Relaxed structures from a DFT study of one Ca atom on free-standing monolayer h-BN with a 21.8° tilt boundary of pentagons and heptagons, with B-B bonds

They can include metastable forms and reference structures, such as a clean host or a free molecule. Learned potentials proposed many of the starting structures, and made any amorphous part.

A slab (B48CaN48), relaxed in r2SCAN+rVV10:
97
Lattice="13.252 0 0 0 19.331 0 0 0 14" pbc="T T F"
N 3.392 9.642 4.78
N 10.02 9.642 4.759
B 4.255 8.535 4.908
B 10.884 8.536 4.892
N 12.257 8.928 4.946
N 12.256 10.357 4.946
B 4.255 10.749 4.908
B 10.884 10.748 4.892
N 5.628 8.928 4.951
B 1.998 9.642 5.043
B 8.626 9.642 5.021
N 5.628 10.356 4.95
N 3.764 7.247 5.144
N 10.391 7.247 5.123
N 3.764 12.037 5.144
N 10.391 12.037 5.123
B 0.021 7.959 5.185
B 6.646 7.96 5.178
N 1.431 8.28 5.201
N 8.056 8.281 5.179
N 1.431 11.004 5.2
N 8.056 11.003 5.179
B 0.021 11.325 5.184
B 6.646 11.324 5.177
B 2.338 7.119 5.297
B 8.966 7.121 5.273
B 2.338 12.165 5.297
B 8.966 12.163 5.272
B 4.739 6.238 5.42
B 11.366 6.239 5.405
N 6.151 6.584 5.379
N 12.779 6.583 5.38
N 6.151 12.7 5.379
N 12.779 12.701 5.38
B 4.739 13.046 5.42
B 11.366 13.045 5.405
B 0.457 5.509 5.635
B 7.084 5.512 5.623
N 1.87 5.785 5.587
N 8.495 5.788 5.56
N 1.87 13.499 5.586
N 8.495 13.496 5.559
B 0.457 13.775 5.635
B 7.084 13.772 5.623
N 10.884 4.925 5.73
N 10.884 14.359 5.729
B 2.822 4.718 5.833
B 9.45 4.723 5.8
N 4.258 4.923 5.754
N 4.258 14.361 5.753
B 2.822 14.567 5.832
B 9.45 14.561 5.8
N 6.615 4.172 5.919
N 13.241 4.17 5.926
N 6.615 15.113 5.918
N 13.241 15.114 5.925
B 5.21 3.862 5.991
B 11.834 3.861 5.978
B 5.21 15.422 5.99
B 11.834 15.423 5.977
B 0.915 3.11 6.23
B 7.553 3.12 6.204
N 2.346 3.41 6.203
N 8.97 3.417 6.157
N 2.346 15.874 6.202
N 8.97 15.867 6.157
B 0.915 16.174 6.229
B 7.553 16.164 6.204
N 4.748 2.522 6.301
N 11.367 2.526 6.276
N 4.748 16.762 6.3
N 11.367 16.758 6.276
B 9.945 2.394 6.446
B 9.945 16.89 6.445
B 5.669 1.385 6.466
B 12.281 1.387 6.473
N 0.427 1.775 6.527
N 7.072 1.769 6.501
B 3.324 2.394 6.493
B 3.324 16.89 6.492
N 0.426 17.509 6.526
N 7.072 17.515 6.5
B 5.669 17.899 6.466
B 12.281 17.897 6.472
N 5.127 19.308 6.59
N 11.732 19.308 6.612
B 8.067 0.806 6.828
B 8.067 18.478 6.827
B 3.69 19.308 6.802
B 10.296 19.308 6.837
B 1.408 0.78 6.869
N 9.462 1.153 6.892
N 9.462 18.131 6.892
B 1.407 18.504 6.869
N 2.855 1.143 6.964
N 2.854 18.141 6.964
Ca 2.462 19.308 9.241

A slab (B48CaN48), relaxed in r2SCAN+rVV10:
97
Lattice="13.252 0 0 0 19.331 0 0 0 14" pbc="T T F"
N 3.422 9.642 4.762
N 10.046 9.642 4.782
B 4.285 8.539 4.919
B 10.909 8.539 4.934
N 5.658 10.36 4.934
N 12.282 10.36 4.937
B 4.285 10.752 4.87
B 10.909 10.752 4.885
N 5.658 8.931 4.964
N 12.282 8.932 4.967
B 2.027 9.646 5.023
B 8.652 9.647 5.044
B 0.048 11.331 5.148
N 3.793 12.044 5.077
N 10.417 12.045 5.096
N 3.793 7.256 5.174
N 10.418 7.255 5.194
B 0.048 7.967 5.209
B 6.675 7.967 5.216
N 1.458 8.288 5.206
N 8.084 8.288 5.226
N 1.458 11.01 5.155
N 8.084 11.011 5.176
B 6.675 11.332 5.155
B 2.367 12.171 5.229
B 2.367 7.13 5.319
B 8.992 7.128 5.342
B 8.992 12.174 5.252
N 6.181 12.711 5.33
N 12.805 12.709 5.329
N 6.181 6.594 5.431
N 12.805 6.595 5.43
B 4.768 13.056 5.351
B 11.392 13.056 5.365
B 4.768 6.249 5.461
B 11.393 6.249 5.475
N 1.897 13.507 5.504
N 8.524 13.51 5.529
N 1.897 5.799 5.617
N 8.524 5.796 5.641
B 0.486 13.783 5.567
B 7.111 13.786 5.579
B 0.486 5.523 5.679
B 7.111 5.52 5.69
N 4.286 14.371 5.67
N 10.912 14.373 5.693
B 2.852 14.573 5.741
N 4.286 4.937 5.79
N 10.912 4.935 5.812
B 9.476 14.578 5.773
B 2.852 4.735 5.86
B 9.476 4.729 5.889
N 0.017 15.124 5.861
N 6.642 15.126 5.867
B 5.236 15.435 5.922
B 11.864 15.433 5.935
B 5.236 3.872 6.032
B 11.864 3.873 6.044
N 0.017 4.183 5.975
N 6.642 4.181 5.981
N 2.372 15.878 6.1
N 9 15.884 6.144
N 2.372 3.428 6.214
B 0.954 16.174 6.152
B 7.569 16.184 6.178
N 4.769 16.767 6.231
N 4.769 2.534 6.32
N 11.402 2.53 6.342
B 0.954 3.13 6.255
B 7.569 3.119 6.278
N 9 3.42 6.254
N 11.402 16.771 6.255
B 3.346 16.898 6.4
B 9.978 16.897 6.446
B 5.682 17.903 6.446
B 12.322 17.905 6.439
B 5.683 1.393 6.498
B 12.323 1.392 6.49
N 0.474 1.775 6.534
B 3.346 2.401 6.49
B 9.978 2.4 6.532
N 0.473 17.522 6.465
N 7.081 17.515 6.491
N 7.08 1.781 6.559
N 5.134 19.311 6.611
N 11.781 19.312 6.588
B 1.469 0.806 6.844
B 1.469 18.479 6.808
B 3.698 19.308 6.837
B 10.343 19.309 6.798
B 8.061 0.78 6.885
N 2.864 1.153 6.918
N 2.863 18.131 6.865
N 9.508 18.14 6.935
B 8.061 18.505 6.851
N 9.509 1.142 6.985
Ca 9.127 19.263 9.238

A slab (B48CaN48), relaxed in r2SCAN+rVV10:
97
Lattice="13.252 0 0 0 19.331 0 0 0 14" pbc="T T F"
N 3.404 9.664 4.918
N 10.03 9.664 4.898
B 10.894 8.558 5.035
B 4.266 10.772 5.038
B 10.894 10.771 5.018
B 4.266 8.557 5.054
N 5.639 8.95 5.096
N 12.267 8.95 5.083
N 5.639 10.379 5.086
N 12.267 10.379 5.073
B 2.009 9.665 5.174
B 8.635 9.665 5.158
N 10.401 12.062 5.234
N 3.775 7.27 5.292
N 10.402 7.27 5.269
B 0.032 7.982 5.321
B 6.657 7.982 5.323
N 1.441 8.303 5.335
N 8.067 8.303 5.322
N 1.441 11.028 5.318
N 8.067 11.029 5.304
B 0.032 11.35 5.299
B 6.657 11.35 5.302
N 3.775 12.062 5.26
B 2.35 7.143 5.438
B 8.976 7.143 5.416
B 2.35 12.19 5.409
B 8.976 12.19 5.384
B 11.377 6.262 5.543
N 6.163 6.606 5.526
N 12.79 6.605 5.517
N 6.162 12.728 5.491
N 12.789 12.728 5.482
B 4.749 13.075 5.529
B 11.377 13.072 5.503
B 4.749 6.259 5.566
N 1.88 5.809 5.726
N 8.507 5.808 5.7
N 1.88 13.525 5.689
N 8.507 13.527 5.658
B 0.469 13.802 5.734
B 7.094 13.803 5.726
B 0.469 5.532 5.772
B 7.094 5.531 5.766
N 10.895 14.391 5.815
B 9.46 4.741 5.932
N 4.269 4.944 5.894
N 10.895 4.944 5.859
N 4.269 14.39 5.853
B 2.833 14.594 5.933
B 9.46 14.594 5.889
B 2.833 4.74 5.971
N -0.001 15.144 6.024
N 6.627 15.144 6.02
B 5.22 3.878 6.13
B 11.846 3.885 6.099
N -0.001 4.189 6.06
N 6.627 4.191 6.06
B 11.846 15.449 6.062
B 5.22 15.456 6.092
N 8.982 15.902 6.249
B 7.56 3.137 6.343
N 2.354 3.435 6.333
N 8.983 3.432 6.288
N 2.354 15.897 6.301
B 0.934 16.192 6.347
B 7.56 16.196 6.309
N 4.76 2.541 6.428
N 11.377 2.542 6.385
B 0.934 3.139 6.375
N 4.76 16.791 6.4
N 11.377 16.79 6.356
B 5.671 1.399 6.609
B 12.3 1.431 6.59
N 7.083 1.786 6.645
B 3.332 2.403 6.611
B 9.952 2.411 6.58
B 3.332 16.927 6.587
B 9.952 16.92 6.551
N 7.083 17.544 6.624
B 5.671 17.931 6.593
B 12.3 17.899 6.575
N 5.134 -0.001 6.746
N 0.439 1.795 6.698
N 0.438 17.534 6.682
N 11.761 -0.002 6.838
B 8.072 0.827 6.983
N 9.476 18.149 7.041
B 8.072 18.5 6.973
B 3.69 19.328 6.985
B 10.297 19.328 7.025
B 1.451 0.811 7.065
N 2.863 1.167 7.062
N 9.476 1.176 7.055
N 2.863 18.158 7.051
B 1.451 18.515 7.058
Ca 12.997 19.313 9.102

A slab (B48CaN48), relaxed in r2SCAN+rVV10:
97
Lattice="13.252 0 0 0 19.331 0 0 0 14" pbc="T T F"
Ca 1.657 19.323 5.822
N 3.406 9.675 5.927
N 10.033 9.675 5.927
B 10.896 10.782 6.05
B 4.269 8.568 6.055
B 10.896 8.569 6.055
N 5.641 8.961 6.103
N 12.269 8.96 6.103
N 5.641 10.389 6.102
N 12.269 10.39 6.1
B 4.269 10.782 6.053
B 2.011 9.675 6.179
B 8.638 9.675 6.181
N 3.777 7.278 6.278
N 10.404 7.279 6.28
B 0.034 7.988 6.323
B 6.659 7.991 6.328
N 1.443 8.311 6.33
N 8.069 8.313 6.335
N 1.443 11.039 6.328
N 8.069 11.038 6.33
B 0.034 11.362 6.319
B 6.659 11.359 6.323
N 3.777 12.073 6.273
N 10.404 12.073 6.269
B 2.351 7.149 6.418
B 8.978 7.153 6.427
B 2.351 12.201 6.415
B 8.978 12.199 6.417
B 4.752 6.266 6.548
B 11.379 6.266 6.545
N 6.164 6.614 6.52
N 12.792 6.609 6.51
N 6.164 12.737 6.513
N 12.792 12.742 6.502
B 4.752 13.084 6.542
B 11.379 13.085 6.534
B 0.471 5.53 6.741
N 1.882 5.81 6.688
N 8.508 5.818 6.708
N 1.881 13.54 6.684
N 8.508 13.534 6.696
B 0.471 13.821 6.736
B 7.096 5.541 6.765
B 7.096 13.811 6.756
B 2.835 4.744 6.925
B 9.462 4.751 6.943
N 4.271 4.947 6.861
N 10.898 4.95 6.864
N 4.27 14.403 6.856
N 10.898 14.402 6.851
B 2.834 14.606 6.922
B 9.462 14.601 6.93
N 0.003 4.182 7.018
N 0.003 15.168 7.013
N 6.627 15.152 7.047
B 5.222 3.885 7.107
B 11.847 3.883 7.097
N 6.627 4.2 7.056
B 5.222 15.465 7.103
B 11.847 15.468 7.088
B 0.934 3.123 7.305
N 2.355 3.432 7.27
N 8.983 3.446 7.303
N 2.355 15.917 7.27
N 8.983 15.906 7.289
B 0.934 16.227 7.304
B 7.563 16.203 7.34
N 4.76 2.545 7.403
N 11.382 2.55 7.409
B 7.563 3.149 7.351
N 4.759 16.805 7.402
N 11.382 16.801 7.4
B 5.677 1.411 7.609
B 12.286 1.409 7.595
N 0.454 1.765 7.614
B 3.331 2.409 7.556
B 9.956 2.423 7.594
B 3.331 16.94 7.559
B 9.955 16.928 7.582
N 0.454 17.585 7.613
N 7.082 17.55 7.648
B 5.677 17.939 7.607
B 12.286 17.942 7.59
N 5.138 0.009 7.748
N 11.736 0.01 7.747
N 7.082 1.8 7.655
B 3.695 0.009 7.958
B 10.3 0.01 7.99
B 8.075 0.839 7.99
N 2.844 1.169 8.005
N 2.844 18.179 8.011
N 9.472 18.163 8.043
B 8.075 18.511 7.985
N 9.473 1.187 8.053
B 1.422 0.819 8.172
B 1.422 18.53 8.178

A slab (B48CaN48), relaxed in r2SCAN+rVV10:
97
Lattice="13.252 0 0 0 19.331 0 0 0 14" pbc="T T F"
Ca 8.889 19.321 5.041
N 3.442 9.64 6.806
N 10.068 9.64 6.805
B 4.305 8.533 6.94
B 10.931 8.533 6.939
B 4.305 10.747 6.932
B 10.931 10.747 6.931
N 5.678 8.926 6.987
N 12.304 8.926 6.986
N 5.678 10.355 6.983
N 12.304 10.355 6.981
B 2.048 9.64 7.067
B 8.674 9.64 7.068
N 3.813 7.246 7.176
N 10.439 7.245 7.176
B 0.069 7.958 7.22
B 6.696 7.958 7.222
N 1.479 8.28 7.228
N 8.105 8.28 7.229
N 1.479 11.002 7.22
N 8.105 11.002 7.222
B 0.069 11.323 7.211
B 6.696 11.323 7.213
N 3.813 12.036 7.161
N 10.439 12.036 7.161
B 2.388 7.12 7.325
B 9.014 7.12 7.327
B 2.388 12.162 7.311
B 9.014 12.162 7.313
N 6.201 6.583 7.425
N 12.827 6.583 7.422
N 6.201 12.699 7.409
N 12.827 12.7 7.406
B 4.788 13.045 7.44
B 11.414 13.046 7.439
B 4.788 6.237 7.458
B 11.414 6.237 7.457
N 1.918 5.786 7.615
N 8.544 5.787 7.619
N 1.918 13.496 7.596
N 8.544 13.496 7.6
B 0.506 5.51 7.673
B 7.132 5.511 7.677
B 0.506 13.773 7.655
B 7.132 13.772 7.659
N 4.307 4.923 7.787
N 10.933 4.923 7.788
N 4.307 14.36 7.768
N 10.933 14.36 7.768
B 2.871 14.562 7.838
B 9.498 14.562 7.842
B 2.871 4.721 7.857
B 9.498 4.721 7.861
B 5.258 3.861 8.035
B 11.884 3.86 8.034
N 0.037 4.17 7.969
N 6.664 4.171 7.976
N 0.037 15.113 7.951
N 6.664 15.111 7.958
B 5.258 15.422 8.017
B 11.884 15.422 8.016
N 2.392 3.414 8.214
N 9.018 3.415 8.224
N 2.392 15.868 8.196
N 9.018 15.868 8.206
B 0.971 16.166 8.242
N 4.794 2.523 8.337
N 11.42 2.523 8.343
B 0.971 3.117 8.258
B 7.597 3.119 8.271
B 7.597 16.163 8.254
N 4.794 16.759 8.323
N 11.42 16.759 8.329
B 5.703 1.381 8.525
B 12.33 1.381 8.524
B 3.366 2.392 8.502
B 9.993 2.393 8.514
B 3.366 16.89 8.488
B 9.993 16.888 8.5
N 0.487 17.516 8.546
B 5.703 17.9 8.517
B 12.33 17.9 8.516
N 0.487 1.765 8.556
N 7.113 1.768 8.569
N 7.113 17.513 8.559
N 5.155 19.306 8.655
N 11.78 19.306 8.66
B 1.484 0.804 8.879
B 8.11 0.804 8.883
N 2.882 1.15 8.942
N 2.882 18.129 8.934
B 1.484 18.476 8.874
B 8.11 18.475 8.878
B 3.713 19.305 8.881
B 10.342 19.305 8.899
N 9.51 1.151 8.959
N 9.51 18.128 8.951

A slab (B48CaN48), relaxed in r2SCAN+rVV10:
97
Lattice="13.252 0 0 0 19.331 0 0 0 14" pbc="T T F"
Ca 1.872 19.319 5.811
N 3.383 9.667 5.989
N 10.01 9.667 5.983
B 4.246 8.56 6.114
B 10.873 8.56 6.108
B 4.246 10.773 6.122
B 10.873 10.773 6.117
N 5.619 8.952 6.163
N 12.246 8.952 6.159
B 1.989 9.666 6.248
B 8.615 9.666 6.244
N 5.619 10.381 6.169
N 12.246 10.381 6.165
N 3.754 7.269 6.34
N 10.381 7.271 6.335
B 0.011 7.982 6.387
B 6.636 7.983 6.39
N 1.42 8.304 6.398
N 8.046 8.305 6.397
N 1.42 11.028 6.407
N 8.046 11.027 6.406
B 0.011 11.35 6.398
B 6.636 11.348 6.401
N 3.754 12.062 6.358
N 10.381 12.061 6.353
B 2.328 7.143 6.488
B 8.955 7.145 6.487
B 2.328 12.188 6.504
B 8.955 12.186 6.503
B 4.729 6.26 6.615
B 11.356 6.261 6.61
N 6.141 6.607 6.584
N 12.769 6.605 6.578
N 6.141 12.723 6.603
N 12.769 12.726 6.597
B 4.729 13.07 6.636
B 11.356 13.07 6.631
B 0.447 5.529 6.822
B 7.074 5.535 6.832
N 1.859 5.806 6.768
N 8.485 5.811 6.773
N 1.859 13.523 6.789
N 8.485 13.519 6.794
B 0.447 13.801 6.843
N 4.248 4.943 6.938
N 10.874 4.946 6.936
B 7.074 13.795 6.853
B 2.812 4.741 7.007
B 9.439 4.745 7.012
N 4.248 14.386 6.962
N 10.874 14.383 6.959
B 2.812 14.589 7.029
B 9.439 14.584 7.034
N 6.605 4.195 7.129
N 13.23 4.187 7.113
N 13.23 15.143 7.134
B 5.201 3.883 7.188
B 11.823 3.882 7.18
N 6.605 15.135 7.15
B 5.201 15.447 7.208
B 11.823 15.448 7.201
B 0.907 3.131 7.411
B 7.541 3.143 7.421
N 2.333 3.431 7.361
N 8.96 3.44 7.372
N 2.333 15.899 7.382
N 8.96 15.89 7.393
B 0.907 16.2 7.43
B 7.541 16.187 7.44
N 4.739 2.543 7.493
N 11.358 2.548 7.49
N 4.739 16.787 7.509
N 11.358 16.783 7.506
B 3.312 2.412 7.649
B 5.656 1.406 7.689
B 12.264 1.409 7.689
N 0.423 1.784 7.72
N 7.06 1.794 7.726
B 9.932 2.417 7.663
B 3.312 16.919 7.666
B 9.932 16.914 7.68
N 0.423 17.549 7.732
N 7.06 17.538 7.738
B 5.656 17.925 7.699
B 12.264 17.923 7.698
N 5.118 0.001 7.834
N 11.718 0.001 7.831
B 3.678 0.002 8.059
B 10.28 0.002 8.062
B 8.054 0.831 8.057
N 2.828 1.162 8.073
N 9.45 1.178 8.114
N 2.828 18.172 8.082
N 9.45 18.156 8.124
B 8.054 18.503 8.063
B 1.398 0.809 8.182
B 1.398 18.526 8.189
